Relaxed structures from a DFT study of the reaction H2O(g) → OH* + H* (dissociative adsorption) at two bonded surface atoms (bare Si and bare Si) on otherwise H-covered Si(110)

They can include metastable forms and reference structures, such as a clean host or a free molecule. Learned potentials proposed many of the starting structures, and made any amorphous part.

A slab (H22Si60), relaxed in r2SCAN+rVV10 with the first 24 atoms held:
82
Lattice="11.5311 0 0 0 10.8716 0 0 0 22.5" pbc="T T F"
H 0 0.499 6
H 3.844 0.499 6
H 7.687 0.499 6
H 1.922 3.578 6
H 5.766 3.578 6
H 9.609 3.578 6
H 0 5.934 6
H 3.844 5.934 6
H 7.687 5.934 6
H 1.922 9.014 6
H 5.766 9.014 6
H 9.609 9.014 6
Si 0 1.359 7.217
Si 3.844 1.359 7.217
Si 7.687 1.359 7.217
Si 1.922 2.718 7.217
Si 5.766 2.718 7.217
Si 9.609 2.718 7.217
Si 0 6.795 7.217
Si 3.844 6.795 7.217
Si 7.687 6.795 7.217
Si 1.922 8.154 7.217
Si 5.766 8.154 7.217
Si 9.609 8.154 7.217
Si -0.001 -0.001 9.129
Si 3.842 0.004 9.137
Si 1.924 4.071 9.13
Si 5.766 4.083 9.129
Si 9.614 4.079 9.13
Si 0.009 5.436 9.131
Si 3.839 5.435 9.129
Si 7.69 5.435 9.13
Si 1.921 9.516 9.13
Si 5.761 9.514 9.129
Si 9.608 9.513 9.128
Si 7.684 10.868 9.123
Si 7.689 1.356 11.039
Si 1.926 2.714 11.049
Si 5.757 2.707 11.045
Si 9.613 2.713 11.043
Si 3.833 6.803 11.041
Si 7.681 6.795 11.048
Si 9.613 8.141 11.037
Si 5.757 8.153 11.046
Si 3.842 1.343 11.078
Si 0.005 1.353 11.05
Si 0.009 6.796 11.052
Si 1.926 8.177 11.062
Si 7.712 10.819 12.919
Si 0.012 0.001 12.976
Si 1.907 4.061 12.972
Si 5.738 4.124 12.966
Si 9.602 4.073 12.959
Si 7.692 5.437 12.97
Si 11.528 5.432 12.968
Si 3.804 5.452 12.961
Si 1.955 9.538 12.996
Si 5.768 9.503 12.971
Si 9.643 9.487 12.956
Si 3.893 0.049 13.052
Si 5.564 2.347 14.455
Si 7.641 1.336 14.811
Si 11.514 1.383 14.876
Si 1.953 2.672 14.86
Si 9.564 2.699 14.86
Si 0.008 6.798 14.879
Si 3.844 6.806 14.88
Si 7.692 6.8 14.881
Si 5.772 8.141 14.885
Si 9.617 8.138 14.878
Si 1.925 8.153 14.895
Si 3.759 1.165 15.187
H 7.561 0.479 16.031
H 11.504 0.502 16.085
H 1.901 3.566 16.06
H 9.526 3.56 16.081
H 0.011 5.924 16.091
H 3.855 5.906 16.075
H 7.691 5.911 16.084
H 1.908 9.004 16.121
H 5.778 9.01 16.099
H 9.612 9.025 16.081

A slab (H24OSi60), relaxed in r2SCAN+rVV10 with the first 24 atoms held:
85
Lattice="11.5311 0 0 0 10.8716 0 0 0 22.5" pbc="T T F"
H 0 0.499 6
H 3.844 0.499 6
H 7.687 0.499 6
H 1.922 3.578 6
H 5.766 3.578 6
H 9.609 3.578 6
H 0 5.934 6
H 3.844 5.934 6
H 7.687 5.934 6
H 1.922 9.014 6
H 5.766 9.014 6
H 9.609 9.014 6
Si 0 1.359 7.217
Si 3.844 1.359 7.217
Si 7.687 1.359 7.217
Si 1.922 2.718 7.217
Si 5.766 2.718 7.217
Si 9.609 2.718 7.217
Si 0 6.795 7.217
Si 3.844 6.795 7.217
Si 7.687 6.795 7.217
Si 1.922 8.154 7.217
Si 5.766 8.154 7.217
Si 9.609 8.154 7.217
Si 7.688 0.004 9.132
Si 1.921 4.082 9.127
Si 5.768 4.074 9.136
Si 9.608 4.078 9.131
Si 3.848 5.432 9.129
Si 7.686 5.434 9.13
Si 11.529 5.435 9.13
Si 1.92 9.513 9.129
Si 5.769 9.513 9.128
Si 9.605 9.509 9.135
Si 3.844 10.867 9.119
Si 11.527 10.87 9.131
Si 3.854 1.383 11.011
Si 7.682 1.367 11.048
Si 11.525 1.37 11.043
Si 1.92 2.724 11.045
Si 1.925 8.14 11.039
Si 5.77 8.14 11.038
Si 5.772 2.743 11.077
Si 9.603 2.73 11.057
Si 3.849 6.781 11.055
Si 7.683 6.771 11.066
Si 11.527 6.791 11.052
Si 9.601 8.143 11.055
Si 3.856 0.004 12.909
Si 1.922 9.532 12.932
Si 5.783 9.526 12.933
Si 7.692 0.029 12.977
Si 11.524 0.003 12.953
Si 1.925 4.086 12.968
Si 9.6 4.077 12.994
Si 3.869 5.414 12.975
Si 7.651 5.408 12.994
Si 11.526 5.438 12.98
Si 9.599 9.521 12.96
Si 5.75 3.994 13.082
Si 3.98 1.532 14.681
Si 5.766 8.15 14.838
Si 1.931 8.156 14.831
Si 7.592 1.417 14.871
Si 11.526 1.359 14.868
Si 1.939 2.687 14.865
Si 9.581 2.684 14.89
Si 3.845 6.805 14.873
Si 7.692 6.807 14.892
Si 11.527 6.826 14.885
Si 9.603 8.167 14.878
Si 5.78 2.913 15.208
H 1.966 9.067 16.045
H 0.024 0.471 16.074
H 7.673 0.49 16.05
H 1.981 3.544 16.089
H 9.617 3.562 16.101
H 0.029 5.97 16.111
H 3.831 5.981 16.118
H 7.674 5.975 16.131
H 9.603 9.037 16.094
H 5.74 9.055 16.055
H 3.12 10.508 16.076
O 3.879 0.253 16.15
H 4.675 10.554 16.193

A slab (H24OSi60), relaxed in r2SCAN+rVV10 with the first 24 atoms held:
85
Lattice="11.5311 0 0 0 10.8716 0 0 0 22.5" pbc="T T F"
H 0 0.499 6
H 3.844 0.499 6
H 7.687 0.499 6
H 1.922 3.578 6
H 5.766 3.578 6
H 9.609 3.578 6
H 0 5.934 6
H 3.844 5.934 6
H 7.687 5.934 6
H 1.922 9.014 6
H 5.766 9.014 6
H 9.609 9.014 6
Si 0 1.359 7.217
Si 3.844 1.359 7.217
Si 7.687 1.359 7.217
Si 1.922 2.718 7.217
Si 5.766 2.718 7.217
Si 9.609 2.718 7.217
Si 0 6.795 7.217
Si 3.844 6.795 7.217
Si 7.687 6.795 7.217
Si 1.922 8.154 7.217
Si 5.766 8.154 7.217
Si 9.609 8.154 7.217
Si 7.688 0.002 9.13
Si 11.528 0 9.131
Si 1.922 4.079 9.129
Si 5.766 4.073 9.136
Si 9.608 4.077 9.13
Si 3.846 5.432 9.128
Si 7.686 5.432 9.129
Si 11.53 5.434 9.129
Si 1.92 9.514 9.131
Si 5.768 9.515 9.126
Si 9.607 9.512 9.131
Si 3.844 10.869 9.127
Si 3.852 1.374 11.033
Si 7.681 1.363 11.046
Si 11.525 1.366 11.046
Si 1.92 2.719 11.048
Si 3.843 6.786 11.049
Si 11.529 6.79 11.049
Si 1.922 8.146 11.044
Si 5.769 8.139 11.032
Si 5.771 2.739 11.076
Si 9.602 2.725 11.054
Si 7.69 6.784 11.053
Si 9.607 8.15 11.05
Si 5.784 9.516 12.932
Si 3.849 10.85 12.934
Si 7.691 0.023 12.975
Si 11.526 0.001 12.959
Si 5.763 4.036 13.048
Si 1.924 4.081 12.967
Si 9.598 4.077 12.985
Si 3.86 5.42 12.964
Si 7.665 5.431 12.981
Si 11.523 5.431 12.972
Si 1.912 9.512 12.958
Si 9.601 9.519 12.962
Si 4.005 1.556 14.654
Si 5.747 8.133 14.829
Si 0 1.357 14.874
Si 7.596 1.429 14.854
Si 1.946 2.679 14.865
Si 9.588 2.687 14.883
Si 3.825 6.793 14.867
Si 7.689 6.812 14.892
Si 11.52 6.805 14.879
Si 1.912 8.145 14.865
Si 9.606 8.161 14.877
Si 5.795 2.945 15.147
H 7.64 0.517 16.05
H 5.697 9.047 16.041
H 4.581 10.403 16.036
H 0.012 0.476 16.083
H 1.997 3.541 16.086
H 9.61 3.566 16.094
H 11.528 5.939 16.098
H 3.841 5.954 16.103
H 7.672 5.964 16.121
H 1.932 9.025 16.079
H 9.616 9.032 16.093
O 4.124 0.383 16.217
H 4.668 0.854 16.873

A slab (H24OSi60), relaxed in r2SCAN+rVV10 with the first 24 atoms held:
85
Lattice="11.5311 0 0 0 10.8716 0 0 0 22.5" pbc="T T F"
H 0 0.499 6
H 3.844 0.499 6
H 7.687 0.499 6
H 1.922 3.578 6
H 5.766 3.578 6
H 9.609 3.578 6
H 0 5.934 6
H 3.844 5.934 6
H 7.687 5.934 6
H 1.922 9.014 6
H 5.766 9.014 6
H 9.609 9.014 6
Si 0 1.359 7.217
Si 3.844 1.359 7.217
Si 7.687 1.359 7.217
Si 1.922 2.718 7.217
Si 5.766 2.718 7.217
Si 9.609 2.718 7.217
Si 0 6.795 7.217
Si 3.844 6.795 7.217
Si 7.687 6.795 7.217
Si 1.922 8.154 7.217
Si 5.766 8.154 7.217
Si 9.609 8.154 7.217
Si 0.001 0 9.13
Si 3.841 0.005 9.139
Si 1.922 4.071 9.133
Si 5.763 4.08 9.124
Si 9.612 4.08 9.13
Si 0.006 5.437 9.132
Si 3.839 5.435 9.13
Si 7.687 5.434 9.127
Si 1.923 9.516 9.129
Si 5.759 9.516 9.128
Si 9.611 9.515 9.129
Si 7.686 10.867 9.125
Si 7.687 1.355 11.041
Si 5.753 2.701 11.026
Si 9.612 2.71 11.041
Si 3.835 6.804 11.042
Si 7.683 6.809 11.035
Si 9.617 8.149 11.043
Si 3.837 1.337 11.084
Si 0.003 1.351 11.054
Si 1.926 2.712 11.052
Si 0.011 6.8 11.051
Si 1.926 8.178 11.062
Si 5.755 8.162 11.051
Si 5.746 4.1 12.921
Si 7.688 5.425 12.933
Si 7.692 10.834 12.939
Si 0.004 0 12.985
Si 1.918 4.051 12.982
Si 9.613 4.077 12.951
Si 0.009 5.429 12.962
Si 3.815 5.442 12.956
Si 1.951 9.546 12.986
Si 5.739 9.524 12.97
Si 9.621 9.493 12.971
Si 3.861 0.074 13.082
Si 5.641 2.526 14.644
Si 7.676 1.361 14.818
Si 7.664 6.796 14.832
Si 0.026 1.39 14.883
Si 2.01 2.664 14.876
Si 9.606 2.706 14.855
Si 0.006 6.788 14.876
Si 3.823 6.81 14.869
Si 5.75 8.146 14.873
Si 9.607 8.117 14.886
Si 1.908 8.161 14.883
Si 3.833 1.177 15.198
H 7.624 5.871 16.039
H 7.617 0.528 16.061
H 11.514 0.51 16.094
H 1.918 3.579 16.061
H 9.553 3.58 16.072
O 5.782 3.761 16.149
H 6.481 4.447 16.097
H 0.014 5.917 16.092
H 3.829 5.935 16.084
H 1.902 9.004 16.116
H 5.789 8.986 16.108
H 9.576 8.984 16.104
H 5.805 3.341 17.021
